Relaxed structures from a DFT study of CO adsorbed on chlorinated rutile TiO2(110), with 2.6 terminal Cl and 2.6 bridging Cl per nm²

They can include metastable forms and reference structures, such as a clean host or a free molecule. Learned potentials proposed many of the starting structures, and made any amorphous part.

A slab (CCl6H12O76Ti36), relaxed in r2SCAN+rVV10 with the first 54 atoms held:
131
Lattice="10.9719 0 0 3.3121 10.4601 0 0 0 28" pbc="T T F"
H 0.694 0.504 5
H 3.074 2.247 5
H 5.455 3.991 5
H 7.835 5.734 5
H 10.216 7.477 5
H 12.597 9.221 5
H 6.2 1.511 5.433
O 2.484 1.582 5.391
O 4.865 3.325 5.391
H 8.581 3.255 5.433
H 10.962 4.998 5.433
O 7.245 5.068 5.391
H 2.371 6.741 5.433
O 9.626 6.812 5.391
H 4.751 8.485 5.433
O 12.007 8.555 5.391
H 7.132 10.228 5.433
O 3.415 10.299 5.391
O 6.676 0.872 6.001
O 9.057 2.615 6.001
O 11.438 4.358 6.001
O 2.846 6.102 6.001
O 5.227 7.845 6.001
O 7.608 9.588 6.001
Ti 0 0 7.27
Ti 5.486 0 7.27
O 9.032 0.152 7.27
O 4.321 1.591 7.27
Ti 2.381 1.743 7.27
Ti 7.867 1.743 7.27
O 11.413 1.895 7.27
O 6.701 3.335 7.27
Ti 4.761 3.487 7.27
Ti 10.247 3.487 7.27
O 2.821 3.639 7.27
O 9.082 5.078 7.27
Ti 1.656 5.23 7.27
Ti 7.142 5.23 7.27
O 5.202 5.382 7.27
O 11.463 6.821 7.27
Ti 4.037 6.973 7.27
Ti 9.523 6.973 7.27
O 7.583 7.125 7.27
O 2.871 8.565 7.27
Ti 6.417 8.717 7.27
Ti 11.903 8.717 7.27
O 9.963 8.869 7.27
O 5.252 10.308 7.27
O 6.676 0.872 8.538
O 9.057 2.615 8.538
O 11.438 4.358 8.538
O 2.846 6.102 8.538
O 5.227 7.845 8.538
O 7.608 9.588 8.538
O 0.04 0.009 9.291
O 2.417 1.753 9.331
O 4.756 3.454 9.328
O 7.168 5.211 9.308
O 9.551 6.959 9.314
O 11.905 8.688 9.299
Ti 9.059 2.606 10.449
Ti 13.109 9.58 10.364
O 8.632 0.711 10.543
Ti 1.293 0.927 10.5
Ti 6.687 0.855 10.513
Ti 5.909 4.313 10.461
Ti 11.463 4.347 10.501
O 4.803 5.947 10.533
Ti 2.874 6.111 10.452
Ti 8.358 6.103 10.502
O 3.299 7.994 10.524
Ti 7.618 9.584 10.477
O 4.761 1.009 10.583
O 11.004 2.457 10.572
O 7.141 2.751 10.566
O 2.412 4.207 10.596
O 9.514 4.49 10.57
O 11.898 6.242 10.578
O 7.177 7.681 10.56
Ti 5.242 7.841 10.618
Ti 10.662 7.785 10.6
O 9.569 9.432 10.552
O 5.686 9.73 10.568
Ti 3.608 2.62 10.742
O 7.169 5.206 11.818
O 11.943 8.727 11.826
O 14.269 10.431 11.811
O 2.388 1.712 11.883
O 4.803 3.504 11.879
O 9.534 6.964 11.856
O 2.935 6.164 12.496
O 7.627 9.571 12.527
O 6.707 0.868 12.617
O 9.041 2.578 12.588
O 11.434 4.348 12.615
O 5.205 7.833 12.593
Ti 10.228 3.437 13.639
Ti 7.163 5.227 13.581
Ti 11.903 8.724 13.599
Ti 3.334 10.447 13.568
Ti 1.841 5.333 13.655
Ti 7.801 1.681 13.777
O 11.392 1.885 13.831
O 2.818 3.619 13.843
O 11.501 6.828 13.843
Ti 6.488 8.744 13.769
O 5.217 10.28 13.836
O 9.049 0.137 13.921
O 4.333 1.607 13.913
O 6.748 3.336 13.9
O 9.11 5.053 13.87
O 5.278 5.406 13.853
Ti 4.025 6.96 13.942
O 7.597 7.076 13.861
O 10.014 8.857 13.885
Ti 8.677 10.367 13.908
Ti 2.39 1.734 13.984
Ti 4.788 3.508 14.02
Ti 9.553 6.947 13.991
O 2.86 8.594 13.954
O 2.832 6.055 14.985
O 7.579 9.552 15.026
O 11.591 4.437 15.381
Cl 6.693 0.807 15.709
Cl 9.207 2.703 15.668
Cl 5.265 7.831 15.734
Cl 2.185 1.645 16.232
Cl 4.823 3.691 16.244
Cl 9.58 6.918 16.255
C 11.711 4.482 16.552
O 11.82 4.533 17.687

A slab (CCl6H12O76Ti36), relaxed in r2SCAN+rVV10 with the first 54 atoms held:
131
Lattice="10.9719 0 0 3.3121 10.4601 0 0 0 28" pbc="T T F"
H 0.694 0.504 5
H 3.074 2.247 5
H 5.455 3.991 5
H 7.835 5.734 5
H 10.216 7.477 5
H 12.597 9.221 5
H 6.2 1.511 5.433
O 2.484 1.582 5.391
O 4.865 3.325 5.391
H 8.581 3.255 5.433
H 10.962 4.998 5.433
O 7.245 5.068 5.391
H 2.371 6.741 5.433
O 9.626 6.812 5.391
H 4.751 8.485 5.433
O 12.007 8.555 5.391
H 7.132 10.228 5.433
O 3.415 10.299 5.391
O 6.676 0.872 6.001
O 9.057 2.615 6.001
O 11.438 4.358 6.001
O 2.846 6.102 6.001
O 5.227 7.845 6.001
O 7.608 9.588 6.001
Ti 0 0 7.27
Ti 5.486 0 7.27
O 9.032 0.152 7.27
O 4.321 1.591 7.27
Ti 2.381 1.743 7.27
Ti 7.867 1.743 7.27
O 11.413 1.895 7.27
O 6.701 3.335 7.27
Ti 4.761 3.487 7.27
Ti 10.247 3.487 7.27
O 2.821 3.639 7.27
O 9.082 5.078 7.27
Ti 1.656 5.23 7.27
Ti 7.142 5.23 7.27
O 5.202 5.382 7.27
O 11.463 6.821 7.27
Ti 4.037 6.973 7.27
Ti 9.523 6.973 7.27
O 7.583 7.125 7.27
O 2.871 8.565 7.27
Ti 6.417 8.717 7.27
Ti 11.903 8.717 7.27
O 9.963 8.869 7.27
O 5.252 10.308 7.27
O 6.676 0.872 8.538
O 9.057 2.615 8.538
O 11.438 4.358 8.538
O 2.846 6.102 8.538
O 5.227 7.845 8.538
O 7.608 9.588 8.538
O 0.043 0.002 9.291
O 2.421 1.752 9.334
O 4.752 3.459 9.326
O 7.159 5.22 9.308
O 9.547 6.965 9.314
O 11.906 8.688 9.297
Ti 5.914 4.319 10.447
Ti 13.109 9.582 10.36
O 8.631 0.707 10.548
Ti 1.298 0.926 10.51
Ti 6.691 0.861 10.499
O 11.003 2.45 10.54
Ti 9.064 2.607 10.533
Ti 11.447 4.328 10.458
O 9.507 4.492 10.541
Ti 2.854 6.102 10.487
Ti 8.37 6.104 10.514
Ti 5.249 7.844 10.472
O 3.299 7.99 10.541
Ti 7.626 9.587 10.502
O 4.76 1.01 10.587
O 7.136 2.753 10.571
O 2.415 4.212 10.597
O 4.797 5.952 10.552
O 11.9 6.244 10.575
O 7.171 7.685 10.554
Ti 10.663 7.784 10.598
O 9.567 9.432 10.553
O 5.684 9.727 10.56
Ti 3.602 2.618 10.741
O 7.161 5.221 11.818
O 11.941 8.728 11.818
O 3.304 10.426 11.815
O 2.377 1.725 11.886
O 4.807 3.502 11.878
O 9.534 6.956 11.853
O 11.384 4.314 12.496
O 7.63 9.578 12.548
O 6.71 0.866 12.609
O 9.072 2.591 12.614
O 2.884 6.134 12.609
O 5.219 7.86 12.568
Ti 12.51 5.129 13.633
Ti 7.162 5.218 13.58
Ti 4.111 7.02 13.645
Ti 11.908 8.711 13.589
Ti 3.321 10.447 13.572
Ti 7.875 1.739 13.705
O 2.846 3.652 13.847
O 5.234 5.422 13.836
O 9.065 0.12 13.923
O 4.333 1.612 13.897
O 11.39 1.85 13.861
O 6.746 3.355 13.876
O 9.067 5.066 13.887
O 11.516 6.839 13.851
O 7.59 7.093 13.885
O 2.863 8.553 13.95
Ti 6.554 8.793 13.878
O 10.013 8.855 13.865
O 5.227 10.283 13.868
Ti 8.73 10.431 13.871
Ti 2.365 1.722 14.031
Ti 4.768 3.51 13.964
Ti 10.318 3.526 13.959
Ti 9.534 6.971 14.031
O 11.519 4.396 14.983
O 7.614 9.582 15.054
O 2.726 6.025 15.439
Cl 6.686 0.795 15.678
Cl 9.12 2.649 15.738
Cl 5.187 7.78 15.68
Cl 4.883 3.713 16.226
Cl 2.242 1.68 16.252
Cl 9.603 6.963 16.266
C 2.573 5.692 16.559
O 2.392 5.419 17.654

A slab (CCl6H12O76Ti36), relaxed in r2SCAN+rVV10 with the first 54 atoms held:
131
Lattice="10.9719 0 0 3.3121 10.4601 0 0 0 28" pbc="T T F"
H 0.694 0.504 5
H 3.074 2.247 5
H 5.455 3.991 5
H 7.835 5.734 5
H 10.216 7.477 5
H 12.597 9.221 5
H 6.2 1.511 5.433
O 2.484 1.582 5.391
O 4.865 3.325 5.391
H 8.581 3.255 5.433
H 10.962 4.998 5.433
O 7.245 5.068 5.391
H 2.371 6.741 5.433
O 9.626 6.812 5.391
H 4.751 8.485 5.433
O 12.007 8.555 5.391
H 7.132 10.228 5.433
O 3.415 10.299 5.391
O 6.676 0.872 6.001
O 9.057 2.615 6.001
O 11.438 4.358 6.001
O 2.846 6.102 6.001
O 5.227 7.845 6.001
O 7.608 9.588 6.001
Ti 0 0 7.27
Ti 5.486 0 7.27
O 9.032 0.152 7.27
O 4.321 1.591 7.27
Ti 2.381 1.743 7.27
Ti 7.867 1.743 7.27
O 11.413 1.895 7.27
O 6.701 3.335 7.27
Ti 4.761 3.487 7.27
Ti 10.247 3.487 7.27
O 2.821 3.639 7.27
O 9.082 5.078 7.27
Ti 1.656 5.23 7.27
Ti 7.142 5.23 7.27
O 5.202 5.382 7.27
O 11.463 6.821 7.27
Ti 4.037 6.973 7.27
Ti 9.523 6.973 7.27
O 7.583 7.125 7.27
O 2.871 8.565 7.27
Ti 6.417 8.717 7.27
Ti 11.903 8.717 7.27
O 9.963 8.869 7.27
O 5.252 10.308 7.27
O 6.676 0.872 8.538
O 9.057 2.615 8.538
O 11.438 4.358 8.538
O 2.846 6.102 8.538
O 5.227 7.845 8.538
O 7.608 9.588 8.538
O 0.035 0.006 9.262
O 2.418 1.747 9.297
O 4.773 3.466 9.304
O 7.163 5.22 9.292
O 9.531 6.96 9.291
O 11.905 8.7 9.266
Ti 13.114 9.577 10.349
O 8.63 0.71 10.523
Ti 1.301 0.929 10.496
O 10.999 2.452 10.538
O 7.139 2.752 10.549
O 2.418 4.205 10.544
Ti 5.927 4.323 10.469
O 9.504 4.487 10.547
O 4.801 5.949 10.533
Ti 8.337 6.097 10.547
O 11.894 6.249 10.528
O 7.179 7.689 10.541
O 3.298 7.995 10.521
O 9.565 9.437 10.54
Ti 7.612 9.587 10.526
O 5.687 9.732 10.537
Ti 6.694 0.854 10.569
O 4.766 1.011 10.569
Ti 9.074 2.616 10.55
Ti 11.461 4.349 10.589
Ti 2.859 6.098 10.557
Ti 10.655 7.77 10.56
Ti 3.607 2.628 10.711
Ti 5.235 7.833 10.652
O 2.385 1.721 11.835
O 4.795 3.498 11.846
O 7.166 5.217 11.821
O 9.542 6.965 11.82
O 11.935 8.727 11.776
O 14.273 10.437 11.768
O 11.458 4.37 12.497
O 2.86 6.11 12.498
O 5.226 7.839 12.546
O 7.607 9.57 12.502
O 6.717 0.881 12.574
O 9.059 2.594 12.569
Ti 3.323 10.454 13.535
Ti 11.896 8.738 13.555
Ti 7.882 1.763 13.692
Ti 7.154 5.236 13.658
O 11.4 1.862 13.801
O 2.833 3.594 13.837
Ti 10.394 3.591 13.849
O 9.1 5.091 13.85
O 5.251 5.394 13.812
Ti 3.932 6.906 13.821
O 11.496 6.876 13.843
O 7.595 7.103 13.841
Ti 6.478 8.741 13.806
O 10 8.88 13.792
O 5.213 10.272 13.803
O 9.057 0.137 13.878
O 4.329 1.592 13.856
O 6.736 3.332 13.861
O 2.858 8.588 13.88
Ti 8.687 10.406 13.877
Ti 2.358 1.721 14.027
Ti 4.758 3.498 13.979
Ti 1.695 5.234 13.956
Ti 9.566 6.983 14.008
O 11.476 4.372 15.027
O 2.873 6.087 15.021
O 7.587 9.568 14.992
Cl 9.131 2.63 15.649
Cl 6.683 0.771 15.653
Cl 5.235 7.844 15.67
C 7.191 5.235 16.107
Cl 2.206 1.576 16.229
Cl 4.76 3.603 16.206
Cl 9.637 7.104 16.23
O 7.258 5.258 17.226

A slab (CCl6H12O76Ti36, net moment 2 μB), relaxed in r2SCAN+rVV10 with the first 54 atoms held:
131
Lattice="10.9719 0 0 3.3121 10.4601 0 0 0 28" pbc="T T F"
H 0.694 0.504 5
H 3.074 2.247 5
H 5.455 3.991 5
H 7.835 5.734 5
H 10.216 7.477 5
H 12.597 9.221 5
H 6.2 1.511 5.433
O 2.484 1.582 5.391
O 4.865 3.325 5.391
H 8.581 3.255 5.433
H 10.962 4.998 5.433
O 7.245 5.068 5.391
H 2.371 6.741 5.433
O 9.626 6.812 5.391
H 4.751 8.485 5.433
O 12.007 8.555 5.391
H 7.132 10.228 5.433
O 3.415 10.299 5.391
O 6.676 0.872 6.001
O 9.057 2.615 6.001
O 11.438 4.358 6.001
O 2.846 6.102 6.001
O 5.227 7.845 6.001
O 7.608 9.588 6.001
Ti 0 0 7.27
Ti 5.486 0 7.27
O 9.032 0.152 7.27
O 4.321 1.591 7.27
Ti 2.381 1.743 7.27
Ti 7.867 1.743 7.27
O 11.413 1.895 7.27
O 6.701 3.335 7.27
Ti 4.761 3.487 7.27
Ti 10.247 3.487 7.27
O 2.821 3.639 7.27
O 9.082 5.078 7.27
Ti 1.656 5.23 7.27
Ti 7.142 5.23 7.27
O 5.202 5.382 7.27
O 11.463 6.821 7.27
Ti 4.037 6.973 7.27
Ti 9.523 6.973 7.27
O 7.583 7.125 7.27
O 2.871 8.565 7.27
Ti 6.417 8.717 7.27
Ti 11.903 8.717 7.27
O 9.963 8.869 7.27
O 5.252 10.308 7.27
O 6.676 0.872 8.538
O 9.057 2.615 8.538
O 11.438 4.358 8.538
O 2.846 6.102 8.538
O 5.227 7.845 8.538
O 7.608 9.588 8.538
O 0.037 0.012 9.288
O 2.412 1.757 9.326
O 4.75 3.463 9.324
O 7.163 5.22 9.305
O 9.546 6.962 9.31
O 11.906 8.691 9.296
Ti 13.109 9.583 10.363
O 8.634 0.714 10.537
Ti 1.293 0.929 10.5
Ti 9.04 2.599 10.476
Ti 5.907 4.318 10.458
Ti 11.453 4.339 10.521
O 4.797 5.949 10.535
Ti 2.869 6.114 10.458
Ti 8.36 6.105 10.502
O 3.294 7.994 10.527
O 9.561 9.427 10.541
Ti 7.615 9.587 10.486
Ti 6.679 0.85 10.639
O 4.75 1.01 10.574
O 11.005 2.461 10.563
O 7.137 2.756 10.556
O 2.408 4.211 10.598
O 9.514 4.496 10.559
O 11.896 6.243 10.578
O 7.173 7.684 10.568
Ti 10.661 7.788 10.596
O 5.682 9.732 10.571
Ti 3.608 2.624 10.739
Ti 5.241 7.841 10.678
O 7.168 5.207 11.816
O 11.936 8.736 11.825
O 14.266 10.436 11.81
O 2.386 1.718 11.88
O 4.803 3.506 11.875
O 9.535 6.968 11.852
O 9.037 2.585 12.542
O 2.931 6.162 12.495
O 7.647 9.589 12.519
O 6.689 0.85 12.569
O 11.425 4.347 12.609
O 5.201 7.834 12.587
Ti 10.192 3.417 13.622
Ti 7.163 5.234 13.579
Ti 1.833 5.327 13.644
Ti 11.903 8.727 13.599
Ti 3.338 10.449 13.568
O 11.389 1.885 13.834
O 2.813 3.623 13.841
O 5.277 5.416 13.847
O 11.5 6.829 13.842
Ti 6.546 8.788 13.789
O 5.218 10.289 13.83
O 9.055 0.129 13.947
O 4.341 1.623 13.916
Ti 7.826 1.694 13.911
O 6.741 3.349 13.925
O 9.108 5.057 13.875
O 7.604 7.082 13.858
O 2.867 8.592 13.947
O 10.024 8.861 13.891
Ti 8.752 10.434 13.892
Ti 2.387 1.739 13.984
Ti 4.794 3.52 14.027
Ti 9.554 6.949 13.998
Ti 4.024 6.97 13.952
O 2.832 6.059 14.975
O 7.585 9.564 15.009
O 11.607 4.453 15.401
Cl 9.213 2.712 15.689
Cl 5.263 7.833 15.735
Cl 6.647 0.774 15.778
Cl 2.191 1.644 16.231
Cl 4.799 3.713 16.249
Cl 9.579 6.927 16.258
C 11.791 4.531 16.561
O 11.958 4.611 17.688

A slab (CCl6H12O76Ti36, net moment 2 μB), relaxed in r2SCAN+rVV10 with the first 54 atoms held:
131
Lattice="10.9719 0 0 3.3121 10.4601 0 0 0 28" pbc="T T F"
H 0.694 0.504 5
H 3.074 2.247 5
H 5.455 3.991 5
H 7.835 5.734 5
H 10.216 7.477 5
H 12.597 9.221 5
H 6.2 1.511 5.433
O 2.484 1.582 5.391
O 4.865 3.325 5.391
H 8.581 3.255 5.433
H 10.962 4.998 5.433
O 7.245 5.068 5.391
H 2.371 6.741 5.433
O 9.626 6.812 5.391
H 4.751 8.485 5.433
O 12.007 8.555 5.391
H 7.132 10.228 5.433
O 3.415 10.299 5.391
O 6.676 0.872 6.001
O 9.057 2.615 6.001
O 11.438 4.358 6.001
O 2.846 6.102 6.001
O 5.227 7.845 6.001
O 7.608 9.588 6.001
Ti 0 0 7.27
Ti 5.486 0 7.27
O 9.032 0.152 7.27
O 4.321 1.591 7.27
Ti 2.381 1.743 7.27
Ti 7.867 1.743 7.27
O 11.413 1.895 7.27
O 6.701 3.335 7.27
Ti 4.761 3.487 7.27
Ti 10.247 3.487 7.27
O 2.821 3.639 7.27
O 9.082 5.078 7.27
Ti 1.656 5.23 7.27
Ti 7.142 5.23 7.27
O 5.202 5.382 7.27
O 11.463 6.821 7.27
Ti 4.037 6.973 7.27
Ti 9.523 6.973 7.27
O 7.583 7.125 7.27
O 2.871 8.565 7.27
Ti 6.417 8.717 7.27
Ti 11.903 8.717 7.27
O 9.963 8.869 7.27
O 5.252 10.308 7.27
O 6.676 0.872 8.538
O 9.057 2.615 8.538
O 11.438 4.358 8.538
O 2.846 6.102 8.538
O 5.227 7.845 8.538
O 7.608 9.588 8.538
O 0.039 0.006 9.292
O 2.419 1.753 9.335
O 4.75 3.463 9.327
O 7.156 5.223 9.309
O 9.544 6.967 9.314
O 11.904 8.693 9.298
Ti 13.107 9.584 10.363
O 8.631 0.708 10.548
Ti 1.296 0.926 10.512
Ti 6.689 0.859 10.491
O 11.002 2.451 10.549
Ti 9.066 2.611 10.525
Ti 5.915 4.316 10.45
Ti 11.448 4.332 10.454
O 9.503 4.494 10.549
Ti 2.856 6.105 10.482
Ti 8.367 6.107 10.515
Ti 5.247 7.842 10.467
O 3.297 7.993 10.548
Ti 7.622 9.589 10.496
O 4.759 1.013 10.595
O 7.134 2.755 10.568
O 2.414 4.211 10.596
O 4.796 5.952 10.56
O 11.895 6.247 10.573
O 7.172 7.686 10.552
Ti 10.663 7.784 10.599
O 9.565 9.434 10.562
O 5.682 9.73 10.557
Ti 3.599 2.621 10.742
O 7.158 5.224 11.821
O 11.939 8.731 11.82
O 3.304 10.428 11.818
O 2.376 1.728 11.888
O 4.804 3.503 11.881
O 9.533 6.959 11.856
O 11.384 4.319 12.499
O 6.709 0.87 12.616
O 9.069 2.593 12.621
O 2.881 6.136 12.613
O 5.219 7.864 12.571
O 7.624 9.58 12.552
Ti 12.51 5.133 13.634
Ti 7.16 5.221 13.582
Ti 4.108 7.024 13.645
Ti 11.905 8.715 13.591
Ti 3.319 10.449 13.574
Ti 7.873 1.742 13.706
O 5.232 5.424 13.838
O 9.063 0.123 13.926
O 4.33 1.615 13.899
O 11.387 1.854 13.862
O 6.743 3.359 13.88
O 2.843 3.656 13.851
O 9.065 5.069 13.888
O 11.514 6.842 13.854
O 7.588 7.096 13.888
Ti 6.552 8.794 13.88
O 10.01 8.858 13.866
O 5.225 10.287 13.871
Ti 8.725 10.435 13.869
Ti 2.361 1.724 14.031
Ti 4.767 3.515 13.965
Ti 10.317 3.53 13.958
Ti 9.533 6.974 14.031
O 2.861 8.556 13.951
O 11.517 4.399 14.983
O 7.613 9.586 15.054
O 2.72 6.028 15.445
Cl 6.684 0.797 15.679
Cl 9.12 2.653 15.739
Cl 5.184 7.781 15.681
Cl 4.878 3.716 16.228
Cl 2.24 1.685 16.253
Cl 9.6 6.967 16.266
C 2.567 5.693 16.564
O 2.389 5.42 17.66
